Relaxed surfaces of Cs2Ge2Te5 (C2/c)

Miller indices refer to the conventional cell with roughly a = 17.4 Å, b = 17.5 Å, c = 10.4 Å, beta = 107.9°. A slab's termination, or an adsorbate's site, needn't be the most stable one. Unless it was free, the lattice is the bulk crystal's, which may come from another functional.

A (010) slab (16 Cs, 16 Ge and 40 Te atoms), relaxed in r2SCAN+rVV10:
72
Lattice="10.3963 0 0 5.5071 16.5326 0 0 0 32.5755" pbc="T T F"
Te 2.599 0 8.174
Te 10.743 3.532 8.408
Te 10.358 13 8.408
Cs 3.232 6.099 8.845
Cs 7.474 10.434 8.845
Te 10.551 8.266 9.423
Te 6.916 6.383 9.628
Te 3.789 10.15 9.628
Ge 1.562 1.805 9.72
Ge 9.144 14.728 9.72
Cs 7.149 2.617 9.988
Cs 13.952 13.916 9.988
Ge 8.845 7.129 11.034
Ge 12.257 9.404 11.034
Te 10.169 0.747 11.295
Te 3.261 3.02 11.312
Te 7.445 13.512 11.312
Te 10.932 15.786 11.295
Te 9.885 5.219 12.447
Te 11.217 11.313 12.447
Te 2.985 7.549 12.474
Te 7.721 8.984 12.474
Ge 4.305 1.109 12.716
Ge 6.4 15.423 12.716
Cs 6.035 5.737 13.918
Cs 4.67 10.796 13.918
Ge 11.582 6.459 14.01
Ge 9.519 10.073 14.01
Te 6.222 1.941 14.088
Te 14.879 14.592 14.088
Te 2.599 0 14.355
Cs 9.804 2.185 15.025
Cs 11.298 14.348 15.025
Te 2.388 4.694 15.31
Te 8.317 11.838 15.31
Te 10.551 8.266 15.575
Te 5.353 8.266 17
Te 7.586 4.694 17.266
Te 13.515 11.838 17.266
Cs 4.606 2.185 17.55
Cs 6.1 14.348 17.55
Te 7.797 0 18.22
Te 1.024 1.941 18.487
Te 9.681 14.592 18.487
Ge 6.384 6.459 18.565
Ge 4.321 10.073 18.565
Cs 11.233 5.737 18.658
Cs 9.868 10.796 18.658
Ge 9.503 1.109 19.859
Ge 11.598 15.423 19.859
Te 4.687 5.219 20.128
Te 8.183 7.549 20.101
Te 12.919 8.984 20.101
Te 6.018 11.313 20.128
Te 4.971 0.747 21.28
Te 8.459 3.02 21.264
Te 12.643 13.512 21.264
Te 5.734 15.786 21.28
Ge 3.646 7.129 21.541
Ge 7.059 9.404 21.541
Cs 1.951 2.617 22.587
Cs 8.754 13.916 22.587
Ge 6.76 1.805 22.855
Te 12.114 6.383 22.947
Te 8.988 10.15 22.947
Ge 14.342 14.728 22.855
Te 5.353 8.266 23.153
Cs 8.43 6.099 23.731
Cs 12.672 10.434 23.731
Te 5.545 3.532 24.167
Te 5.16 13 24.167
Te 7.797 0 24.401

A (100) slab (16 Cs, 16 Ge and 40 Te atoms), relaxed in r2SCAN+rVV10:
72
Lattice="10.3963 0 0 0 17.5437 0 0 0 31.8145" pbc="T T F"
Te 5.587 7.651 8.094
Te 0.389 9.893 8.094
Te 8.444 4.752 8.756
Te 3.246 12.792 8.756
Cs 1.636 6.547 9.271
Cs 6.834 10.996 9.271
Cs 4.432 1.721 9.658
Cs 9.63 15.823 9.658
Te 0.713 1.76 9.842
Te 5.911 15.784 9.842
Ge 6.874 6.508 9.885
Ge 1.676 11.036 9.885
Ge 9.418 3.374 10.717
Ge 4.22 14.17 10.717
Te 4.983 5.232 11.113
Te 10.181 12.312 11.113
Te 8.251 7.994 11.547
Te 3.052 9.549 11.547
Te 7.606 1.912 11.896
Te 2.408 15.631 11.896
Te 0.291 4.719 12.552
Te 5.489 12.825 12.552
Ge 5.99 3.68 12.941
Ge 0.792 13.864 12.941
Ge 8.947 6.42 13.514
Ge 3.748 11.124 13.514
Te 3.956 2.435 13.715
Te 9.154 15.109 13.715
Cs 0.481 1.036 13.991
Cs 5.68 16.507 13.991
Cs 3.233 6.459 14.322
Cs 8.431 11.084 14.322
Te 7.123 5.077 14.81
Te 1.925 12.466 14.81
Te 10.108 7.789 15.259
Te 4.91 9.755 15.259
Te 7.931 0.983 16.556
Te 2.733 16.561 16.556
Te 0.52 3.694 17.005
Te 5.718 13.849 17.005
Cs 4.41 2.312 17.492
Cs 9.608 15.231 17.492
Cs 7.161 7.735 17.823
Cs 1.963 9.808 17.823
Te 3.687 6.337 18.099
Te 8.885 11.206 18.099
Ge 9.092 2.352 18.301
Ge 3.894 15.192 18.301
Ge 1.653 5.092 18.874
Ge 6.851 12.452 18.874
Te 7.352 4.053 19.262
Te 2.154 13.491 19.262
Te 0.037 6.859 19.918
Te 5.235 10.684 19.918
Te 9.788 0.777 20.268
Te 4.59 16.766 20.268
Te 2.66 3.54 20.702
Te 7.858 14.004 20.702
Ge 8.621 5.398 21.097
Ge 3.423 12.146 21.097
Ge 0.768 2.264 21.93
Ge 5.967 15.28 21.93
Te 6.929 7.012 21.973
Te 1.731 10.532 21.973
Cs 3.211 7.051 22.157
Cs 8.409 10.493 22.157
Cs 6.007 2.225 22.544
Cs 0.809 15.319 22.544
Te 9.595 4.02 23.058
Te 4.397 13.524 23.058
Te 2.055 1.121 23.72
Te 7.254 16.423 23.72

A (130) slab (24 Cs, 24 Ge and 60 Te atoms), relaxed in r2SCAN+rVV10 with the first 74 atoms held:
108
Lattice="10.3963 0 0 8.2607 26.3045 0 0 0 37.5143" pbc="T T F"
Ge 9.142 11.697 13.199
Ge 15.022 24.343 13.289
Te 15.39 19.258 13.424
Cs 3.602 11.058 13.596
Cs 7.36 7.352 13.703
Te 5.275 14.631 13.807
Te 5.551 0.137 13.91
Te 10.937 13.216 14.308
Ge 6.698 20.925 14.498
Cs 11.553 20.178 14.592
Te 3.778 7.412 14.682
Ge 9.803 15.436 15.025
Te 10.551 5.509 15.056
Te 7.438 11.077 15.082
Cs 3.346 3.225 15.163
Te 16.058 23.155 15.365
Te 0.353 0.771 15.701
Ge 6.409 13.356 15.76
Te 6.928 3.794 15.962
Te 11.729 16.66 16.039
Ge 12.248 7.098 16.241
Te 7.907 19.684 16.3
Te 10.86 23.604 16.636
Cs 15.311 17.229 16.838
Te 11.219 9.377 16.919
Te 8.106 14.945 16.945
Ge 8.854 5.018 16.976
Te 4.483 13.042 17.319
Cs 7.103 0.276 17.41
Ge 9.824 25.833 17.503
Te 7.72 7.238 17.693
Te 13.105 20.317 18.091
Te 2.985 5.823 18.194
Cs 11.297 13.103 18.298
Cs 4.659 9.396 18.405
Te 3.267 1.196 18.578
Ge 11.896 22.416 18.712
Ge 9.515 8.757 18.803
Te 9.883 3.672 18.937
Cs 16.752 21.776 19.109
Cs 10.113 18.07 19.216
Te 8.029 25.35 19.32
Te 8.305 10.855 19.423
Te 13.69 23.935 19.821
Ge 11.587 5.339 20.012
Cs 6.046 4.592 20.105
Te 6.531 18.131 20.195
Ge 12.557 26.154 20.538
Te 13.304 16.227 20.569
Te 10.192 21.795 20.596
Cs 6.099 13.944 20.676
Te 10.551 7.568 20.878
Te 13.503 11.489 21.214
Ge 9.163 24.075 21.273
Te 9.681 14.512 21.475
Te 6.222 1.074 21.552
Te 2.4 4.097 21.813
Ge 15.001 17.816 21.754
Te 5.353 8.018 22.149
Cs 9.804 1.643 22.352
Te 13.972 20.096 22.432
Ge 11.607 15.737 22.49
Te 10.86 25.664 22.458
Te 17.633 23.76 22.832
Cs 9.857 10.994 22.923
Ge 4.316 10.247 23.016
Te 10.474 17.956 23.207
Te 7.598 4.731 23.605
Te 5.739 16.541 23.707
Cs 14.051 23.821 23.811
Cs 7.412 20.115 23.919
Te 6.021 11.914 24.091
Ge 6.389 6.829 24.225
Ge 12.268 19.475 24.316
Cs 12.682 22.788 8.52
Te 9.043 23.085 8.951
Te 15.958 21.108 9.568
Cs 8.643 18.874 9.73
Te 5.831 16.271 10.146
Te 12.319 19.391 10.47
Ge 7.303 22.705 10.689
Te 8.102 12.873 11.129
Te 16.703 24.977 11.414
Ge 14.28 20.578 11.491
Ge 7.059 15.094 11.964
Cs 12.642 15.937 11.966
Te 13.181 22.804 12.286
Te 10.335 9.622 12.526
Te 8.478 21.435 12.644
Cs 10.054 25.015 12.903
Te 8.763 16.77 13.058
Te 12.647 14.402 24.457
Cs 11.357 6.158 24.612
Te 12.933 9.737 24.871
Te 11.076 21.55 24.989
Te 8.229 8.368 25.229
Cs 8.768 15.236 25.548
Ge 14.352 16.078 25.55
Ge 7.131 10.595 26.023
Te 4.708 6.196 26.1
Te 13.308 18.3 26.386
Ge 3.712 8.468 26.825
Te 9.092 11.781 27.045
Te 5.184 14.902 27.368
Cs 12.768 12.298 27.784
Te 5.452 10.065 27.946
Te 12.368 8.087 28.563
Cs 8.728 8.385 28.994

A (110) slab (8 Cs, 8 Ge and 20 Te atoms), relaxed in r2SCAN+rVV10 with the first 12 atoms held:
36
Lattice="10.3963 0 0 2.7536 12.0531 0 0 0 29.8673" pbc="T T F"
Te 2.985 2.399 12.883
Te 3.107 8.819 12.977
Te 9.883 0.826 14.527
Te 10.551 5.179 14.471
Ge 1.191 2.8 14.72
Cs 9.857 9.16 14.722
Cs 6.046 2.178 15.145
Ge 4.316 8.539 15.147
Te 6.021 10.512 15.34
Te 5.353 6.16 15.396
Te 2.4 2.52 16.891
Te 2.522 8.94 16.985
Cs 7.216 1.58 8.558
Te 3.636 2.385 8.861
Te 11.176 5.038 10.18
Te 10.555 0.731 10.261
Ge 1.836 2.702 10.555
Cs 4.539 5.673 11.413
Cs 6.08 10.818 11.408
Te 8.162 7.413 11.719
Te 9.791 11.467 11.754
Te 7.668 3.419 11.871
Ge 9.447 5.309 12.113
Ge 8.828 1.101 12.183
Ge 7.076 10.237 17.684
Ge 6.456 6.029 17.755
Te 8.235 7.92 17.996
Te 7.741 3.925 18.148
Te 8.866 11.924 18.113
Cs 9.824 0.521 18.459
Cs 11.364 5.665 18.455
Ge 3.671 8.636 19.312
Te 5.349 10.607 19.606
Te 4.728 6.3 19.687
Te 12.267 8.953 21.006
Cs 8.688 9.758 21.309

A (11-1) slab (16 Cs, 16 Ge and 40 Te atoms), relaxed in r2SCAN+rVV10 with the first 36 atoms held:
72
Lattice="12.3636 0 0 -2.3989 14.0689 0 0 0 34.1914" pbc="T T F"
Cs 2.226 1.201 13.339
Ge 1.837 7.675 13.408
Te 1.833 5.176 13.471
Te 6.088 2.025 13.777
Te 10.421 2.279 13.979
Ge -0.403 11.046 14.045
Ge 3.799 11.266 14.242
Te -0.467 8.474 14.352
Te 8.119 5.775 14.641
Te 3.925 8.686 14.596
Ge 8.137 3.191 14.852
Te 10.017 12.132 15.178
Te 1.588 12.207 15.233
Te 5.626 12.474 15.448
Cs 7.652 9.282 16.063
Cs 4.554 5.006 16.162
Cs -0.721 5.095 16.427
Te 1.917 2.348 16.858
Te 8.131 2.905 17.334
Cs 10.769 0.158 17.765
Cs 5.494 0.247 18.029
Cs -0.003 10.04 18.129
Te 2.024 6.848 18.743
Te 6.061 7.114 18.959
Te 9.995 7.189 19.013
Ge 1.911 2.062 19.339
Te 3.724 10.635 19.596
Te -0.47 13.547 19.55
Te 8.116 10.848 19.839
Ge 3.85 8.056 19.95
Ge 8.052 8.276 20.146
Te -0.373 2.974 20.212
Te 3.96 3.228 20.414
Te 8.215 0.077 20.721
Ge 5.812 11.646 20.784
Cs 7.822 4.052 20.852
Te 1.882 11.008 8.115
Cs -1.465 8.941 9.233
Cs 5.245 9.131 9.56
Cs 2.089 4.613 9.721
Te 4.287 1.63 10.1
Te 8.323 1.854 10.19
Te -0.109 1.663 10.385
Ge 1.823 10.93 10.594
Te 1.865 8.325 10.898
Te 6.018 5.382 10.987
Te 10.449 5.5 11.157
Ge 6.158 2.766 11.27
Ge 10.336 2.895 11.421
Te -0.441 11.829 11.548
Te 3.849 12.087 11.751
Te 8.19 8.877 11.946
Ge 8.164 6.354 12.095
Cs 7.709 12.869 12.185
Cs -0.059 6.453 22.007
Ge -0.515 12.968 22.096
Te -0.541 10.445 22.246
Te 3.801 7.235 22.44
Te 8.09 7.493 22.644
Ge -0.288 2.358 22.771
Ge 3.89 2.487 22.922
Te 9.564 13.821 23.034
Te 1.632 13.94 23.204
Te 5.784 10.997 23.293
Ge 5.827 8.391 23.597
Te 10.157 3.59 23.806
Te 1.725 3.399 24.002
Te 5.761 3.623 24.091
Cs 7.959 0.64 24.47
Cs 2.404 10.19 24.631
Cs 9.114 10.381 24.958
Te 5.768 8.314 26.077

A (111) slab (16 Cs, 16 Ge and 40 Te atoms), relaxed in r2SCAN+rVV10:
72
Lattice="12.3636 0 0 -2.2319 17.6978 0 0 0 33.5163" pbc="T T F"
Te 3.023 16.467 8.115
Cs 7.386 1.697 8.666
Ge 3.093 15.903 10.523
Te 3.263 13.319 10.593
Cs -0.18 11.381 10.937
Te 5.362 3.771 10.987
Te 9.474 3.815 11.035
Te 1.051 3.567 11.12
Cs 3.173 6.727 11.5
Te 0.847 16.769 11.544
Te 5.145 16.914 11.814
Te 7.275 7.22 12.059
Te -0.754 7.279 12.215
Ge 7.337 4.619 12.273
Ge 11.543 4.663 12.349
Cs 11.085 0.58 12.571
Te 2.926 10.119 12.949
Ge 3.127 12.623 13.072
Ge 9.378 8.029 13.343
Te 9.418 10.521 13.447
Cs 3.353 2.406 13.92
Ge 0.862 15.906 13.976
Te 0.836 13.309 14.154
Ge 5.024 16.048 14.277
Te 5.077 13.456 14.57
Te 7.216 3.704 14.698
Te 11.576 3.889 14.834
Te 3.136 6.252 15.238
Te -1.188 16.713 15.169
Cs 5.763 9.108 15.303
Te 2.821 16.902 15.375
Cs 0.449 9.054 15.646
Cs 8.956 13.597 15.611
Te 6.911 16.966 15.64
Te 9.29 7.284 15.831
Ge 9.311 4.676 15.869
Ge 3.136 5.59 17.647
Te 3.157 2.981 17.686
Cs 11.998 1.211 17.87
Te 3.304 10.997 17.876
Cs 1.259 14.366 17.905
Te 7.394 11.061 18.141
Cs 6.684 1.157 18.214
Te 9.311 4.014 18.278
Te -0.96 11.25 18.347
Te 0.871 6.377 18.682
Te 5.231 6.561 18.819
Te 5.138 14.507 18.946
Ge 5.191 11.915 19.239
Te 9.379 14.655 19.362
Ge 9.353 12.057 19.54
Cs 9.094 7.859 19.596
Te 0.797 17.442 20.07
Ge 3.069 2.236 20.173
Ge 7.089 15.34 20.444
Te 9.521 0.147 20.568
Cs 1.362 9.685 20.946
Ge 0.904 5.602 21.167
Ge 5.11 5.646 21.243
Te 0.837 2.987 21.302
Te 5.173 3.046 21.458
Te 5.07 11.05 21.702
Cs 9.274 3.538 22.016
Te 9.368 11.194 21.972
Te 11.396 6.698 22.397
Te 2.973 6.45 22.481
Te 7.086 6.494 22.529
Cs -1.968 16.582 22.579
Te 6.952 14.644 22.924
Ge 7.122 12.06 22.993
Cs 5.061 8.568 24.85
Te 7.192 11.496 25.401

A (001) slab (16 Cs, 16 Ge and 40 Te atoms), relaxed in r2SCAN+rVV10:
72
Lattice="12.3636 0 0 -0.0835 12.3633 0 0 0 37.7019" pbc="T T F"
Te 4.169 5.368 8.446
Te 4.255 0.991 8.463
Te 4.317 9.359 8.491
Ge 4.143 7.302 10.005
Ge 4.145 11.412 10.012
Cs 6.642 3.234 10.143
Cs 1.816 3.147 10.287
Te 1.832 7.22 11.261
Te 1.85 11.506 11.3
Te 6.04 7.112 11.81
Te 6.075 11.569 11.773
Cs 9.865 11.964 12.618
Ge 1.85 9.35 12.737
Cs 9.84 6.637 12.928
Ge 5.995 9.354 13.137
Te 4.227 3.034 13.275
Te 12.128 3.148 13.398
Te 8.248 3.126 13.549
Te 12.149 9.368 14.169
Te 3.766 9.39 14.508
Te 7.888 9.386 14.795
Cs 2.207 5.786 14.914
Ge 6.065 3.033 14.96
Cs 2.042 0.448 15.087
Ge 10.304 3.074 15.122
Te 6.054 0.685 16.091
Te 10.396 0.774 16.346
Te 5.944 5.091 16.547
Te 10.389 5.122 16.704
Cs 10.688 8.979 17.598
Ge 8.125 0.787 17.65
Cs 5.436 8.844 17.876
Te 1.805 3.207 18.001
Ge 8.109 5 17.994
Te 1.833 7.264 18.38
Te 1.798 11.163 18.453
Te 8.083 11.233 19.249
Te 8.132 2.768 19.322
Ge 1.855 5.032 19.708
Te 8.16 6.825 19.701
Cs 4.529 1.188 19.826
Cs 11.641 1.053 20.104
Ge 1.84 9.245 20.052
Te 11.94 4.91 20.997
Te 4.021 4.941 21.155
Te 11.933 9.259 21.356
Te 3.91 9.347 21.61
Ge 12.024 6.958 22.58
Cs 7.923 9.584 22.615
Ge 3.9 6.999 22.742
Cs 7.758 4.247 22.788
Te 2.076 0.646 22.907
Te 6.199 0.642 23.193
Te 10.18 0.664 23.533
Te 1.717 6.907 24.153
Te 10.2 6.884 24.304
Te 5.737 6.999 24.427
Ge 3.969 0.678 24.564
Cs 0.125 3.395 24.774
Ge 8.114 0.682 24.965
Cs 0.016 10.432 25.084
Te 3.925 2.92 25.892
Te 3.806 10.827 25.929
Te 8.132 2.812 26.441
Te 8.032 10.89 26.402
Cs 8.149 6.885 27.415
Cs 3.322 6.798 27.559
Ge 5.821 2.73 27.696
Ge 5.737 10.983 27.69
Te 5.647 0.674 29.211
Te 5.71 9.041 29.238
Te 5.796 4.664 29.256

A (31-1) slab (24 Cs, 24 Ge and 60 Te atoms), relaxed in r2SCAN+rVV10 with the first 66 atoms held:
108
Lattice="14.2719 0 0 -5.2155 19.7146 0 0 0 35.2376" pbc="T T F"
Te 2.357 1.569 12.936
Te -2.927 17.047 13.013
Cs 0.456 19.037 13.107
Te 0.485 10.555 13.301
Cs 8.775 14.096 13.322
Te 0.448 6.282 13.394
Te 1.564 15.394 13.548
Ge 12.156 6.446 13.835
Ge -2.065 10.542 13.768
Cs 4.021 11.867 13.865
Ge -3.669 19.211 14.267
Te 7.378 6.52 14.674
Te 8.078 19.246 14.849
Te 6.854 2.363 14.881
Te 7.508 10.63 14.857
Te 11.272 4.431 15.022
Te -2.346 12.698 14.998
Te 5.486 15.53 15.03
Te 11.402 8.542 15.205
Ge 2.962 15.565 15.612
Cs 0.487 3.195 16.014
Ge 6.624 8.615 16.044
Ge 6.574 4.519 16.111
Te -2.272 19.382 16.331
Te 4.06 8.779 16.485
Cs 10.005 0.965 16.557
Te 4.023 4.507 16.578
Cs -1.163 15.739 16.772
Te 2.151 13.493 16.944
Te 2.219 17.729 16.866
Te 9.124 15.49 16.956
Cs 0.326 10.157 17.23
Ge 6.661 15.343 17.359
Ge 3.414 6.673 17.879
Cs 9.749 11.859 18.008
Te 0.951 6.527 18.282
Te 7.924 8.524 18.294
Te 7.856 4.288 18.371
Cs 11.238 6.277 18.466
Cs 5.286 1.337 18.681
Te 6.053 17.51 18.66
Te 6.015 13.237 18.753
Te 12.347 2.634 18.907
Ge 3.502 17.497 19.127
Ge 3.451 13.401 19.193
Cs -4.684 18.822 19.223
Ge 7.114 6.452 19.626
Te -1.326 13.475 20.033
Te 4.589 6.486 20.208
Te -1.851 9.318 20.24
Te -1.196 17.585 20.216
Te 1.997 2.771 20.388
Te 2.567 11.387 20.38
Te 3.222 19.654 20.357
Te 2.697 15.497 20.563
Ge -0.528 2.805 20.97
Cs 6.055 10.15 21.373
Ge -2.081 15.571 21.403
Ge -2.131 11.474 21.469
Te 8.511 6.623 21.689
Te 9.627 15.734 21.844
Cs 1.3 7.92 21.916
Te 9.59 11.462 21.936
Cs 9.62 2.98 22.13
Te -1.27 4.97 22.225
Te 12.934 0.733 22.302
Te 10.234 8.294 8.181
Cs -1.299 5.029 8.658
Te -3.469 19.116 9.3
Te 2.054 3.535 9.489
Te -0.079 8.574 9.669
Te 10.303 14.882 9.731
Ge 11.643 8.63 10.184
Ge 1.132 1.528 10.647
Ge -4.293 17.132 10.754
Te 12.836 1.765 11.149
Te 7.424 17.173 11.193
Cs 7.593 8.797 11.301
Cs -0.777 13.688 11.275
Te 10.941 10.787 11.496
Te 10.878 6.561 11.571
Te 3.572 8.582 11.608
Ge 1.101 8.396 11.992
Cs 9.316 3.148 12.061
Ge 6.907 19.34 12.503
Cs 4.071 4.958 12.656
Te 4.445 19.294 12.983
Te 5.631 2.722 22.255
Cs 6.004 17.058 22.582
Ge 3.168 2.676 22.734
Ge 8.975 13.62 23.246
Cs 0.759 18.869 23.177
Te 6.503 13.434 23.629
Te -0.866 11.23 23.742
Te -0.803 15.455 23.667
Cs 2.483 13.22 23.936
Te 2.651 4.843 24.045
Cs 10.852 8.328 23.963
Te 2.455 0.538 24.089
Ge 0.096 4.885 24.483
Ge -0.113 0.774 24.59
Ge -1.568 13.387 25.053
Te -0.228 7.135 25.506
Te 10.154 13.443 25.569
Te 8.021 18.482 25.749
Te -0.728 2.901 25.938
Cs -2.897 16.988 26.58
Te -0.158 13.722 27.057
